Relaxed crystal structures

CuGa (Pm-3m), relaxed in r2SCAN+rVV10:
{"group": "Pm-3m", "cell": {"a": 2.988}, "sites": [["Cu", "1a", 0, 0, 0], ["Ga", "1b", 0.5, 0.5, 0.5]]}

CuGa (R-3m), relaxed in r2SCAN+rVV10:
{"group": "R-3m", "cell": {"a": 4.015, "c": 12.433}, "sites": [["Cu", "6c", 0, 0, 0.1958], ["Ga", "6c", 0, 0, 0.3944]]}

CuGe (P63/mmc), relaxed in r2SCAN+rVV10:
{"group": "P6_3/mmc", "cell": {"a": 3.782, "c": 4.867}, "sites": [["Cu", "2a", 0, 0, 0], ["Ge", "2c", "1/3", "2/3", 0.25]]}

CuSn (P-6m2), relaxed in r2SCAN+rVV10:
{"group": "P-6m2", "cell": {"a": 4.025, "c": 2.838}, "sites": [["Cu", "1a", 0, 0, 0], ["Sn", "1d", "1/3", "2/3", 0.5]]}

MgCu (Pm-3m), relaxed in r2SCAN+rVV10:
{"group": "Pm-3m", "cell": {"a": 3.108}, "sites": [["Cu", "1a", 0, 0, 0], ["Mg", "1b", 0.5, 0.5, 0.5]]}

CuGa (Cmcm), relaxed in r2SCAN+rVV10:
{"group": "Cmcm", "cell": {"a": 2.903, "b": 9.398, "c": 3.996}, "sites": [["Cu", "4c", 0, 0.4224, 0.25], ["Ga", "4c", 0, 0.1566, 0.25]]}

CuSn (P63/mmc), relaxed in rev-vdW-DF2:
{"group": "P6_3/mmc", "cell": {"a": 4.165, "c": 5.057}, "sites": [["Cu", "2a", 0, 0, 0], ["Sn", "2c", "1/3", "2/3", 0.25]]}
